Computed properties of Cs3VTe4 (I-43m)

This crystal was derived from K3VTe4 (I-43m; itself a constructed crystal) by replacing K by Cs.

Method
We optimised the atoms and lattice with plane-wave HSE06 in our DFT code, keeping the symmetry. We then ran G0W0@r2SCAN (VASP) on the result. For comparison we relaxed it with r2SCAN (our DFT code).

Computing times, on virtual CPUs of a shared Intel Xeon server
Method | k-points | One run
HSE06 (our DFT code) | 4×4×4 | 2.2 min on 4 CPUs
r2SCAN (our DFT code) | 4×4×4 | 76 s on 1 CPU
r2SCAN+D3(BJ)-ATM (our DFT code) | 4×4×4 | 62 s on 1 CPU
HSE03 (VASP) | 3×3×3 | not given
G0W0@r2SCAN (VASP) | 2×2×2 | not given
evGW@r2SCAN (VASP) | 2×2×2 | not given
One run is the wall time to compute the 8-atom cell from scratch, at fixed geometry with those k-points, plus any analysis of its bands, orbitals and charges, which differs between methods. Semilocal runs correct the energies, forces and stresses of HSE03 (VASP) for a coarse k-mesh, and a single run's time leaves them out.

A machine-learned potential finds that this structure, once disturbed, distorts and gains at least 14 meV per atom. The G0W0@r2SCAN gap is rough, as its basis and k-mesh aren't fully converged. Spin-orbit coupling is left out of the properties listed below, though the crystal holds Te.

Structure
The crystal is cubic (I-43m). Its primitive cell in POSCAR format:
Cs3VTe4
1.0
-4.5948 4.5948 4.5948
4.5948 -4.5948 4.5948
4.5948 4.5948 -4.5948
Cs V Te
3 1 4
Direct
0.5 0.5 0
0.5 0 0.5
0 0.5 0.5
0 0 0
0.3128 0 0
0 0.3128 0
0.6872 0.6872 0.6872
0 0 0.3128

Stability
At 0 K, HSE06 finds almost no stiffness against one strain.

Properties
Property | Method and value
Band gap (eV) | HSE06 gives 1.72, G0W0@r2SCAN gives 2.55, r2SCAN gives 1.12
Formation energy (eV/atom) | HSE06 gives −0.869, r2SCAN gives −0.946
Volume per atom (Å³) | HSE06 gives 48.50, r2SCAN gives 47.87
Harmonic-mean electron mass (m_e) | r2SCAN gives 1.158

In HSE06 the gap is direct. evGW@r2SCAN tends to overestimate gaps. The self-consistent evGW@r2SCAN in the program VASP gives a band gap of 3.26 eV. LDA in the program GPAW disagrees on the volume per atom, giving 41.87 Å³. Local-orbital LDA in the program CP2K disagrees on the volume per atom, giving 42.57 Å³.